Relaxed surfaces of PaMn2Ga2 (I4/mmm)

Miller indices refer to the conventional cell with roughly a = 4.1 Å, c = 11.1 Å. A slab's termination, or an adsorbate's site, needn't be the most stable one. Unless it was free, the lattice is the bulk crystal's, which may come from another functional.

A (103) slab (8 Ga, 8 Mn and 4 Pa atoms), relaxed in r2SCAN:
20
Lattice="4.1017 0 0 -2.0509 8.1634 0 0 0 24.9354" pbc="T T F"
Ga 0 7.201 7.826
Ga 0 2.693 8.507
Pa 2.051 5.056 8.562
Mn 2.051 1.415 9.044
Mn 0 0.014 9.095
Mn 0 6.918 10.387
Ga 0 4.381 10.606
Pa 2.051 1.969 11.02
Ga 2.051 7.722 11.645
Mn 2.051 5.236 11.863
Mn 0 3.814 13.089
Ga 0 1.329 13.307
Pa 0 7.079 13.932
Ga 2.051 4.669 14.346
Mn 2.051 2.131 14.566
Mn 0 0.873 15.857
Mn 0 7.634 15.908
Pa 0 3.994 16.39
Ga 2.051 6.357 16.443
Ga 2.051 1.847 17.127

A (102) slab (14 Ga, 14 Mn and 7 Pa atoms, net moment 0.1 μB), relaxed in r2SCAN with the first 12 atoms held:
35
Lattice="4.1017 0 0 0 13.5071 0 0 0 26.905" pbc="T T F"
Ga 2.051 10.731 11.743
Ga 0 0.811 11.904
Mn 0 5.148 12.638
Pa 0 8.525 12.638
Mn 0 11.902 12.638
Ga 0 2.732 13.372
Ga 2.051 6.319 13.533
Pa 2.051 0.526 14.267
Mn 2.051 3.903 14.267
Mn 2.051 10.656 14.267
Ga 2.051 8.24 15.001
Ga 0 11.827 15.162
Ga 2.051 13.351 8.314
Ga 0 2.237 9.012
Pa 0 11.169 9.565
Mn 0 13.245 9.571
Ga 2.051 8.918 9.832
Ga 0 5.41 9.978
Mn 2.051 1.579 10.139
Mn 0 7.858 10.602
Pa 2.051 3.423 11.035
Mn 2.051 6.487 11.011
Mn 2.051 12.983 11.179
Mn 0 2.525 15.914
Mn 0 9.401 15.88
Pa 0 6.062 15.995
Ga 2.051 3.831 16.735
Ga 0 0.099 16.927
Mn 2.051 1.424 17.386
Pa 2.051 11.347 17.37
Mn 2.051 8.132 17.561
Mn 0 6.76 17.992
Ga 0 9.337 18.479
Ga 2.051 5.618 18.681
Pa 0 3.376 18.77

A (101) slab (6 Ga, 6 Mn and 3 Pa atoms, net moment 5.9 μB), relaxed in r2SCAN with the first 5 atoms held:
15
Lattice="4.1017 0 0 -2.0509 5.7439 0 0 0 26.0362" pbc="T T F"
Mn 2.051 1.041 11.581
Ga 0 2.418 12.107
Ga 0 4.677 12.971
Mn 0 0.309 13.497
Pa 2.051 2.815 14.455
Ga 0 3.664 8.147
Ga 2.051 0.291 8.994
Mn 2.051 2.734 9.042
Mn 0 1.558 9.803
Pa 2.051 4.176 10.508
Mn 0 5.274 15.469
Ga 0 1.043 15.842
Ga 0 3.214 17.145
Mn 2.051 4.636 17.171
Pa 2.051 1.096 17.978

A (114) slab (12 Ga, 12 Mn and 6 Pa atoms), relaxed in r2SCAN with the first 14 atoms held:
30
Lattice="5.8007 0 0 2.9003 7.9016 0 0 0 27.3164" pbc="T T F"
Ga 5.801 0.206 11.592
Mn 1.45 2.271 11.689
Mn 4.351 2.271 11.689
Ga 5.801 4.336 11.786
Pa 2.9 5.157 12.673
Ga 5.801 5.978 13.561
Mn 1.45 0.142 13.658
Mn 4.351 0.142 13.658
Ga 2.9 2.207 13.755
Pa 5.801 3.028 14.643
Ga 2.9 3.849 15.531
Mn 4.351 5.914 15.628
Mn 7.251 5.914 15.628
Ga 5.801 0.078 15.725
Ga 4.294 0.34 8.319
Pa 5.745 3.032 8.969
Mn 6.114 6.129 9.171
Ga 3.086 6.53 9.42
Ga 2.879 2.258 9.452
Mn 4.355 4.299 9.774
Mn 1.947 4.474 10.271
Pa 5.768 7.334 10.825
Pa 2.934 0.852 16.493
Mn 6.756 3.711 17.049
Mn 4.347 3.886 17.542
Ga 5.617 1.654 17.897
Ga 5.824 5.927 17.865
Mn 2.588 2.055 18.147
Pa 2.959 5.154 18.348
Ga 4.413 7.845 19.002
